Relaxed surfaces of ZnBeTe2 (Pna21)

Miller indices refer to the conventional cell with roughly a = 7.1 Å, b = 8.4 Å, c = 6.8 Å. A slab's termination, or an adsorbate's site, needn't be the most stable one. Unless it was free, the lattice is the bulk crystal's, which may come from another functional.

A (010) slab with CO added as an adsorbate (Be8COTe16Zn8), relaxed in r2SCAN with the first 16 atoms held:
34
Lattice="6.8384 0 0 0 7.1621 0 0 0 28.9934" pbc="T T F"
Te 2.668 4.192 5.732
Te 5.842 6.74 5.945
Zn 0.244 4.558 6.476
Be 3.607 6.209 6.508
Te 2.413 0.528 7.95
Be 6.76 0.522 7.997
Zn 3.372 3.01 7.972
Te 6.017 2.882 8.169
Te 6.015 6.479 10.022
Be 6.782 4.139 10.145
Te 2.416 4.088 10.212
Zn 3.372 6.551 10.154
Te 5.832 3.072 12.122
Zn 6.793 0.617 12.187
Be 3.368 3.024 12.204
Te 2.595 0.692 12.315
Te 2.594 4.274 14.178
Zn 6.793 4.199 14.305
Be 3.368 6.606 14.29
Te 5.832 6.654 14.373
Te 2.416 0.508 16.283
Zn 3.372 2.97 16.336
Be 6.785 0.56 16.353
Te 6.013 2.894 16.466
Te 6.023 6.467 18.321
Te 2.404 4.107 18.54
Be 6.755 4.1 18.479
Zn 3.377 6.581 18.51
Be 3.594 2.633 19.981
Zn 0.111 0.795 20.278
Te 5.84 3.144 20.522
Te 2.674 0.612 20.755
C 6.232 7.005 22.065
O 6.006 6.658 23.112

A (010) slab with CO added as an adsorbate (Be8COTe16Zn8), relaxed in r2SCAN with the first 16 atoms held:
34
Lattice="6.8384 0 0 0 7.1621 0 0 0 28.9934" pbc="T T F"
Te 2.668 4.192 5.732
Te 5.842 6.74 5.945
Zn 0.244 4.558 6.476
Be 3.607 6.209 6.508
Te 2.413 0.528 7.95
Be 6.76 0.522 7.997
Zn 3.372 3.01 7.972
Te 6.017 2.882 8.169
Te 6.015 6.479 10.022
Be 6.782 4.139 10.145
Te 2.416 4.088 10.212
Zn 3.372 6.551 10.154
Te 5.832 3.072 12.122
Zn 6.793 0.617 12.187
Be 3.368 3.024 12.204
Te 2.595 0.692 12.315
Te 2.597 4.269 14.18
Zn 6.795 4.197 14.309
Be 3.367 6.601 14.284
Te 5.831 6.653 14.371
Te 2.412 0.509 16.267
Be 6.781 0.561 16.347
Zn 3.383 2.961 16.34
Te 6.02 2.901 16.482
Te 6.009 6.468 18.323
Te 2.423 4.105 18.524
Be 6.772 4.116 18.501
Zn 3.359 6.596 18.496
Zn 0.238 0.966 20.02
Be 3.497 2.834 20.317
Te 5.913 3.179 20.586
Te 2.668 0.581 20.744
C 2.937 3.621 21.765
O 2.601 4.084 22.739
